Relaxed structures: I4/mmm In(101) on P63/mcm Ta5N6(0001)

9 cells of In(101) on 4 of Ta5N6(0001), with [1-1-1] along [11-20]; the film is strained by +4.3% and +3.7% in the plane and −6.9% along its normal. The learned potential PET-MAD placed the film on the substrate, for up to three pairs of terminations. DFT then relaxed up to 6 Å on each side of the interface, with the rest of the substrate held and the rest of the film rigid, and the same atoms of each slab alone.

The interface (In45N72Ta60), relaxed in r2SCAN+rVV10:
177
Lattice="10.3499 0 0 -5.175 8.9633 0 0 0 40.96" pbc="T T F"
Ta 2.588 1.488 6.786
Ta 7.763 1.488 6.786
Ta 0.001 5.97 6.786
Ta 5.176 5.97 6.786
N 1.764 0.04 7.701
N 6.939 0.04 7.701
N 4.256 1.503 7.698
N 9.431 1.503 7.698
N 1.747 2.931 7.693
N 6.922 2.931 7.693
N -0.823 4.522 7.701
N 4.351 4.522 7.701
N 1.669 5.985 7.698
N 6.844 5.985 7.698
N -0.841 7.413 7.693
N 4.334 7.413 7.693
Ta 0.806 1.477 9.049
Ta 5.981 1.477 9.049
Ta 0.904 4.438 9.05
Ta 6.079 4.438 9.05
Ta -1.781 5.959 9.049
Ta 3.394 5.959 9.049
Ta -1.683 8.919 9.05
Ta 3.492 8.919 9.05
Ta -1.711 3.041 9.05
Ta 3.463 3.041 9.05
Ta -4.299 7.522 9.05
Ta 0.876 7.522 9.05
N 1.746 0.013 10.369
N 6.921 0.013 10.369
N 4.288 1.503 10.37
N 9.463 1.503 10.37
N 1.727 2.959 10.37
N 6.902 2.959 10.37
N -0.841 4.495 10.369
N 4.334 4.495 10.369
N 1.701 5.985 10.37
N 6.876 5.985 10.37
N -0.861 7.441 10.37
N 4.314 7.441 10.37
Ta 2.589 1.491 11.637
Ta 7.764 1.491 11.637
Ta -0.003 2.984 11.622
Ta 5.172 2.984 11.622
Ta 0.001 5.972 11.637
Ta 5.176 5.972 11.637
Ta -2.59 7.466 11.622
Ta 2.585 7.466 11.622
N 3.413 0 12.914
N 8.588 0 12.914
N 0.881 1.526 12.914
N 6.056 1.526 12.914
N -1.706 2.956 12.914
N 3.469 2.956 12.914
N 0.825 4.482 12.914
N 6 4.482 12.914
N -1.706 6.008 12.914
N 3.469 6.008 12.914
N -4.294 7.437 12.914
N 0.881 7.437 12.914
Ta 1.676 0 14.252
Ta 6.851 0 14.252
Ta -0.838 1.451 14.252
Ta 4.337 1.451 14.252
Ta 1.75 3.03 14.252
Ta 6.925 3.03 14.252
Ta -0.912 4.482 14.252
Ta 4.263 4.482 14.252
Ta -3.425 5.933 14.252
Ta 1.75 5.933 14.252
Ta -0.838 7.512 14.252
Ta 4.337 7.512 14.252
N 3.413 0 15.59
N 8.588 0 15.59
N 0.881 1.526 15.59
N 6.056 1.526 15.59
N -1.706 2.956 15.59
N 3.469 2.956 15.59
N 0.825 4.482 15.59
N 6 4.482 15.59
N -1.706 6.008 15.59
N 3.469 6.008 15.59
N -4.294 7.437 15.59
N 0.881 7.437 15.59
Ta -0.002 2.991 16.839
Ta 5.173 2.989 16.84
Ta -2.589 7.471 16.845
Ta 2.587 7.471 16.84
Ta 2.591 1.492 16.894
Ta 7.763 1.495 16.894
Ta -0.003 5.976 16.894
Ta 5.178 5.98 16.894
N 1.751 0.007 18.084
N 6.921 0.009 18.072
N 4.292 1.507 18.076
N 9.468 1.51 18.07
N 1.72 2.964 18.065
N 6.896 2.967 18.067
N -0.843 4.495 18.076
N 4.336 4.492 18.068
N 1.704 5.994 18.068
N 6.881 5.998 18.084
N -0.87 7.445 18.081
N 4.312 7.449 18.074
Ta 0.803 1.476 19.422
Ta 5.976 1.476 19.419
Ta -1.714 3.053 19.416
Ta 3.459 3.051 19.413
Ta 0.91 4.443 19.415
Ta 6.084 4.443 19.422
Ta -1.784 5.96 19.438
Ta 3.389 5.955 19.415
Ta -4.3 7.532 19.436
Ta 0.874 7.531 19.423
Ta -1.679 8.921 19.437
Ta 3.498 8.922 19.419
N 6.952 0.047 20.716
N 1.772 0.063 20.742
N 4.247 1.518 20.737
N 9.426 1.521 20.713
N 1.737 2.942 20.714
N 6.909 2.93 20.715
N -0.81 4.533 20.735
N 4.35 4.52 20.71
N 1.676 5.991 20.711
N 6.825 5.99 20.746
N -0.836 7.405 20.744
N 4.325 7.402 20.74
Ta 2.59 1.522 21.754
Ta 7.765 1.502 21.75
Ta 0.02 5.966 21.762
Ta 5.153 5.966 21.755
In 9.774 0.765 23.849
In 4.225 3.436 23.791
In 0.882 3.607 23.761
In 2.638 6.309 23.761
In 6.238 0.027 23.885
In 7.41 3.583 23.908
In 2.639 0.346 24.367
In -1.071 6.508 24.352
In 6.106 6.616 24.378
In 5.94 2.412 26.373
In -0.893 2.568 26.387
In 2.533 2.591 26.433
In 0.95 5.437 26.441
In 2.708 8.45 26.4
In 4.248 5.433 26.457
In -0.636 8.519 26.535
In -4.45 8.62 26.548
In -2.621 5.318 26.58
In 0.89 1.473 28.895
In 4.34 1.473 28.895
In 7.79 1.473 28.895
In -0.835 4.461 28.895
In 2.615 4.461 28.895
In 6.065 4.461 28.895
In -2.56 7.449 28.895
In 0.89 7.449 28.895
In 4.34 7.449 28.895
In 2.634 0.481 31.374
In 6.084 0.481 31.374
In 9.534 0.481 31.374
In 0.909 3.469 31.374
In 4.359 3.469 31.374
In 7.809 3.469 31.374
In -0.816 6.456 31.374
In 2.634 6.456 31.374
In 6.084 6.456 31.374
In -0.797 2.484 33.979
In 2.653 2.484 33.979
In 6.103 2.484 33.979
In -2.522 5.472 33.979
In 0.928 5.472 33.979
In 4.378 5.472 33.979
In -4.247 8.46 33.979
In -0.797 8.46 33.979
In 2.653 8.46 33.979

The strained slab of I4/mmm In(101) alone (In45), relaxed in r2SCAN+rVV10:
45
Lattice="10.3499 0 0 -5.175 8.9633 0 0 0 24" pbc="T T F"
In 2.659 0.446 7.02
In 6.109 0.446 7.02
In 9.559 0.446 7.02
In 0.934 3.434 7.02
In 4.384 3.434 7.02
In 7.834 3.434 7.02
In -0.791 6.421 7.02
In 2.659 6.421 7.02
In 6.109 6.421 7.02
In -0.803 2.457 9.554
In 2.647 2.457 9.554
In 6.097 2.457 9.554
In -2.528 5.444 9.554
In 0.922 5.444 9.554
In 4.372 5.444 9.554
In -4.253 8.432 9.554
In -0.803 8.432 9.554
In 2.647 8.432 9.554
In 0.873 1.51 11.998
In 4.323 1.51 11.998
In 7.773 1.51 11.998
In -0.852 4.498 11.998
In 2.598 4.498 11.998
In 6.048 4.498 11.998
In -2.577 7.486 11.998
In 0.873 7.486 11.998
In 4.323 7.486 11.998
In 2.618 0.518 14.478
In 6.068 0.518 14.478
In 9.518 0.518 14.478
In 0.893 3.506 14.478
In 4.343 3.506 14.478
In 7.793 3.506 14.478
In -0.832 6.493 14.478
In 2.618 6.493 14.478
In 6.068 6.493 14.478
In -0.814 2.521 17.083
In 2.636 2.521 17.083
In 6.086 2.521 17.083
In -2.539 5.509 17.083
In 0.911 5.509 17.083
In 4.361 5.509 17.083
In -4.264 8.496 17.083
In -0.814 8.496 17.083
In 2.636 8.496 17.083
